Relaxed surfaces of Al2Ge2O7 (P1)

Miller indices refer to the conventional cell with roughly a = 4.8 Å, b = 4.8 Å, c = 4.8 Å, alpha = 99.6°, beta = 99.6°, gamma = 99.6°. A slab's termination, or an adsorbate's site, needn't be the most stable one. Unless it was free, the lattice is the bulk crystal's, which may come from another functional.

A (001) slab (6 Al, 6 Ge and 21 O atoms), relaxed in PBEsol with the first 11 atoms held:
33
Lattice="4.8235 0 0 0.735 4.8201 0 0 0 27.5107" pbc="T T F"
O 4.003 0.963 11.659
Ge 2.514 2.148 12.228
O 1.009 3.171 12.241
Al 0.817 4.806 12.883
O 1.63 0.727 13.215
O 3.302 2.385 13.903
O 4.679 4.739 14.352
Al 2.367 1.011 14.841
Ge 4.25 3.254 15.279
O 0.974 2.242 15.395
O 2.762 4.268 15.852
O 4.477 0.197 6.909
O 2.215 2.501 7.185
Ge 3.247 1.19 7.663
Al 1.437 3.955 7.93
O 2.901 4.803 8.49
O 4.021 1.453 9.277
O 5.342 3.754 9.481
Al 3.037 0.096 10.14
Ge 4.986 2.363 10.576
O 1.7 1.347 10.709
O 3.492 3.381 11.143
O 3.268 1.865 16.383
O 5.102 4.072 16.866
Ge 1.804 3.071 16.989
Al 4.312 0.884 17.455
O 0.922 1.762 18.016
O 2.508 3.658 18.521
O 3.837 0.772 19.155
Al 0.434 1.734 19.818
Ge 3.408 4.39 19.829
O 4.476 3.167 20.49
O 1.56 0.654 20.643

A (010) slab (6 Al, 6 Ge and 21 O atoms), relaxed in PBEsol with the first 13 atoms held:
33
Lattice="4.839 0 0 -0.7802 4.813 0 0 0 27.5031" pbc="T T F"
O 0.958 2.987 11.161
O 3.249 3.89 11.651
O 1.621 0.526 12.231
Ge 2.311 2.19 12.201
Al 0.061 0.059 12.894
O 3.947 1.512 13.207
O 2.004 2.918 13.877
O -0.493 3.931 14.348
Ge 3.517 2.238 14.82
Al 1.027 3.78 15.315
O 2.552 0.705 15.397
O 0.23 2.132 15.852
O 2.521 3.036 16.342
O 3.908 4.411 6.91
O 2.033 1.779 7.195
Ge 3.123 3.041 7.667
Al 0.726 0.782 7.962
O -0.316 2.162 8.487
O 2.742 3.768 9.271
O 0.313 4.726 9.496
Ge 4.264 3.065 10.157
Al 1.744 4.646 10.632
O 3.278 1.556 10.706
O 0.106 4.495 16.84
Ge 1.568 1.351 16.984
Al 3.373 4.145 17.451
O 3.072 0.649 17.998
O 0.966 2.037 18.477
O 3.57 3.721 19.161
Ge 3.189 0.182 19.818
Al 0.11 2.755 19.791
O 1.121 4.065 20.493
O 4.026 1.454 20.627

A (11-1) slab (8 Al, 8 Ge and 28 O atoms), relaxed in PBEsol with the first 19 atoms held:
44
Lattice="6.296 0 0 -1.997 5.9707 0 0 0 24.9318" pbc="T T F"
O -0.048 4.682 10.527
Ge 4.344 4.015 10.569
O 4.08 5.79 11.142
Al 1.555 0.521 11.166
Al 1.264 3.685 11.27
Ge 5.157 1.406 11.489
O 3.363 0.798 11.65
O 0.69 2.06 11.557
O 4.701 3.134 12.159
O 1.76 4.469 12.773
O -0.493 5.942 13.066
O 5.125 0.999 13.433
Ge 3.221 0.333 13.475
O 2.958 2.108 14.049
Al 4.731 2.81 14.072
Al 0.142 0.003 14.176
Ge 2.038 3.694 14.396
O 3.866 4.348 14.464
O 0.244 3.087 14.556
O 1.629 0.173 6.918
O -0.538 1.663 7.252
O 2.92 2.506 7.643
Ge 1.141 1.747 7.737
O 0.884 3.643 8.142
Al 4.34 1.538 8.224
Al 2.649 4.17 8.391
Ge -0.048 5.208 8.4
O 1.892 5.804 8.453
O 4.463 4.5 8.74
O 1.548 0.869 9.345
O 4.809 2.19 9.888
O 2.613 3.696 10.211
O 1.571 5.45 15.137
O 0.603 0.617 15.744
O 4.774 2.532 16.037
Ge 0.227 2.376 16.344
O 1.867 3.222 16.398
Al 1.575 5.446 16.987
Al 3.418 2.693 17.136
Ge -1.453 5.777 17.41
O -0.049 4.712 17.466
O 3.379 4.701 17.55
O 3.341 1.062 17.684
O 0.276 1.48 17.991

A (-111) slab (8 Al, 8 Ge and 28 O atoms), relaxed in PBEsol with the first 19 atoms held:
44
Lattice="6.296 0 0 -2.0539 5.9775 0 0 0 24.9049" pbc="T T F"
O -0.529 1.818 10.421
O 3.692 3.884 10.46
Al 3.743 5.86 10.551
Al 2.33 2.811 10.749
Ge -0.886 3.57 10.907
O -0.745 5.454 10.933
O 1.018 3.766 11.545
Ge 1.05 5.751 11.487
O 2.826 1.533 11.862
O 2.878 5.838 12.139
O -1.15 3.426 12.766
O 0.594 5.503 13.324
O 0.572 1.591 13.363
Al 0.623 3.567 13.454
Al 5.506 0.519 13.652
Ge 2.29 1.277 13.81
O 2.432 3.161 13.836
O 4.194 1.474 14.448
Ge 4.226 3.459 14.39
O 0.935 2.245 6.969
O 0.282 5.421 7.201
O 3.142 4.33 7.4
O 4.085 1.482 7.495
Al 2.602 2.532 7.541
Al -1.278 4.876 7.843
Ge 1.846 5.728 7.948
Ge 0.157 2.023 8.58
O -0.052 0.205 8.683
O -0.597 3.644 8.892
O 1.913 2.231 9.191
O 1.91 5.692 9.774
O 3.898 5.222 14.729
O -0.269 3.628 15.032
O 1.999 1.088 15.606
O 3.723 3.216 16.223
O 1.683 5.216 16.48
Al 3.657 1.284 16.579
Ge 3.465 5.025 16.567
Al 0.2 4.219 16.681
O 5.477 0.882 16.853
Ge 1.039 1.279 17.26
O -1.173 5.23 17.324
O 0.55 2.893 17.696
O 2.628 1.214 18.024
